Relaxed structures: Co2Te2ClBr

Sheets with different numbers of (001) layers were taken from layered Co2Te2ClBr, stacked as in the bulk. Indices refer to the conventional cell of the ordered crystal (Pmm2). Each sheet stands free in vacuum, and its atoms and in-plane lattice relaxed.

Co2Te2ClBr (Pmm2), spin-polarized, relaxed in rVV10 (VASP):
{"group": "Pmm2", "cell": {"a": 3.638, "b": 5.226, "c": 7.246}, "sites": [["Br", "1b", 0, 0.5, 0.5198], ["Cl", "1c", 0.5, 0, 0.7697], ["Co", "1a", 0, 0, 0.977], ["Co", "1d", 0.5, 0.5, 0.2922], ["Te", "1b", 0, 0.5, 0.0483], ["Te", "1c", 0.5, 0, 0.2214]]}

Co2Te2ClBr (Pmm2), spin-polarized, relaxed in LDA (SIESTA):
{"group": "Pmm2", "cell": {"a": 3.528, "b": 5.055, "c": 6.945}, "sites": [["Br", "1b", 0, 0.5, 0.5241], ["Cl", "1c", 0.5, 0, 0.7662], ["Co", "1a", 0, 0, 0.9706], ["Co", "1d", 0.5, 0.5, 0.2977], ["Te", "1b", 0, 0.5, 0.0462], ["Te", "1c", 0.5, 0, 0.2236]]}

A sheet of Co2Te2ClBr (Pmm2), 1 layer, spin-polarized, relaxed in r2SCAN+rVV10 (our DFT code):
6
Lattice="5.1216 0 0 0 3.5531 0 0 0 18.4355" pbc="T T F"
Br 2.561 0 6.502
Co 2.561 1.777 8.148
Te 0 1.777 8.684
Te 2.561 0 9.898
Co 0 0 10.434
Cl 0 1.777 11.922

A sheet of Co2Te2ClBr (Pmm2), 1 layer, spin-polarized, relaxed in rVV10 (VASP):
6
Lattice="5.2034 0 0 0 3.6286 0 0 0 18.4355" pbc="T T F"
Br 2.602 0 6.458
Co 2.602 1.814 8.131
Te 0 1.814 8.685
Te 2.602 0 9.901
Co 0 0 10.455
Cl 0 1.814 11.958

A sheet of Co2Te2ClBr (Pmm2), 1 layer, spin-polarized, relaxed in LDA (SIESTA):
6
Lattice="5.0416 0 0 0 3.5215 0 0 0 18.4355" pbc="T T F"
Br 2.521 0 6.558
Co 2.521 1.761 8.145
Te 0 1.761 8.69
Te 2.521 0 9.893
Co 0 0 10.444
Cl 0 1.761 11.859

A sheet of Co2Te2ClBr (Pmm2), 2 layers, spin-polarized, relaxed in r2SCAN+rVV10 (our DFT code):
12
Lattice="5.1252 0 0 0 3.5581 0 0 0 25.6876" pbc="T T F"
Br 2.563 0 6.477
Co 2.563 1.779 8.122
Te 0 1.779 8.651
Te 2.563 0 9.872
Co 0 0 10.399
Cl 0 1.779 11.886
Br 2.563 0 13.806
Co 2.563 1.779 15.434
Te 0 1.779 15.957
Te 2.563 0 17.183
Co 0 0 17.709
Cl 0 1.779 19.196

A sheet of Co2Te2ClBr (Pmm2), 2 layers, spin-polarized, relaxed in rVV10 (VASP):
12
Lattice="5.2192 0 0 0 3.6312 0 0 0 25.6876" pbc="T T F"
Br 2.61 0 6.445
Co 2.61 1.816 8.118
Te 0 1.816 8.655
Te 2.61 0 9.889
Co 0 0 10.424
Cl 0 1.816 11.928
Br 2.61 0 13.761
Co 2.61 1.816 15.414
Te 0 1.816 15.941
Te 2.61 0 17.183
Co 0 0 17.715
Cl 0 1.816 19.217

A sheet of Co2Te2ClBr (Pmm2), 2 layers, spin-polarized, relaxed in LDA (SIESTA):
12
Lattice="5.0482 0 0 0 3.5253 0 0 0 25.6876" pbc="T T F"
Br 2.524 0 6.709
Co 2.524 1.763 8.295
Te 0 1.763 8.836
Te 2.524 0 10.042
Co 0 0 10.588
Cl 0 1.763 12.008
Br 2.524 0 13.682
Co 2.524 1.763 15.254
Te 0 1.763 15.781
Te 2.524 0 17.001
Co 0 0 17.54
Cl 0 1.763 18.953
